Relaxed crystal structures

KTlH2S2 (I4/m), relaxed in r2SCAN:
{"group": "I4/m", "cell": {"a": 7.616, "c": 8.761}, "sites": [["K", "4d", 0, 0.5, 0.25], ["Tl", "4e", 0, 0, 0.2118], ["H", "8h", 0.255, 0.385, 0], ["S", "8h", 0.2076, 0.7343, 0]]}

KPtTlH6 (F-43m), relaxed in r2SCAN:
{"group": "F-43m", "cell": {"a": 8.194}, "sites": [["Pt", "4a", 0, 0, 0], ["K", "4c", 0.25, 0.25, 0.25], ["Tl", "4d", 0.75, 0.75, 0.75], ["H", "24f", 0.2003, 0, 0]]}

KTlH4 (I41/a), relaxed in r2SCAN:
{"group": "I4_1/a", "origin": 2, "cell": {"a": 5.507, "c": 13.612}, "sites": [["Tl", "4a", 0, 0.25, 0.125], ["K", "4b", 0, 0.25, 0.625], ["H", "16f", 0.0827, -0.0069, 0.1982]]}

K2TlVS4 (I-42m), relaxed in r2SCAN:
{"group": "I-42m", "cell": {"a": 7.655, "c": 7.538}, "sites": [["V", "2a", 0, 0, 0], ["Tl", "2b", 0, 0, 0.5], ["K", "4c", 0, 0.5, 0], ["S", "8i", 0.1598, 0.1598, 0.1716]]}

K2IrTlH6 (Fm-3m), relaxed in r2SCAN:
{"group": "Fm-3m", "cell": {"a": 8.256}, "sites": [["Ir", "4a", 0, 0, 0], ["K", "8c", 0.25, 0.25, 0.25], ["Tl", "4b", 0.5, 0.5, 0.5], ["H", "24e", 0.2035, 0, 0]]}

K2TlH3S3 (R3), relaxed in r2SCAN:
{"group": "R3", "cell": {"a": 7.245, "c": 13.733}, "sites": [["Tl", "3a", 0, 0, 0.041], ["K", "3a", 0, 0, 0.3263], ["K", "3a", 0, 0, 0.6602], ["S", "9b", 0.3348, -0.0091, 0.1644], ["H", "9b", 0.4211, 0.203, 0.1766]]}

KIrTlH7 (Cm), relaxed in r2SCAN:
{"group": "Cm", "cell": {"a": 9.89, "b": 5.591, "c": 5.71, "beta": 113.21}, "sites": [["Ir", "2a", 0, 0, 0], ["K", "2a", 0.7395, 0, 0.2907], ["Tl", "2a", 0.2556, 0, 0.7555], ["H", "2a", 0.1834, 0, 0.1476], ["H", "2a", 0.8166, 0, 0.8718], ["H", "2a", -0.0141, 0, 0.7086], ["H", "4b", 0.0136, 0.2711, 0.9094], ["H", "4b", -0.0064, 0.1772, 0.2244]]}

K2IrH7 (Imm2), relaxed in r2SCAN:
{"group": "Imm2", "cell": {"a": 5.713, "b": 8.921, "c": 5.681}, "sites": [["K", "4d", 0, 0.2519, 0], ["Ir", "2a", 0, 0, 0.4972], ["H", "2a", 0, 0, 0.2146], ["H", "4c", 0.1765, 0, 0.7254], ["H", "4c", 0.264, 0, 0.3919], ["H", "4d", 0, 0.1874, 0.4983]]}

KRhTlH7 (Cm), relaxed in r2SCAN:
{"group": "Cm", "cell": {"a": 9.904, "b": 5.6, "c": 5.687, "beta": 113.81}, "sites": [["Rh", "2a", 0, 0, 0], ["K", "2a", 0.7398, 0, 0.2905], ["Tl", "2a", 0.2573, 0, 0.7596], ["H", "2a", 0.183, 0, 0.1469], ["H", "2a", 0.8174, 0, 0.8682], ["H", "2a", -0.0115, 0, 0.7129], ["H", "4b", 0.0119, 0.2653, 0.9037], ["H", "4b", -0.0059, 0.1768, 0.2218]]}
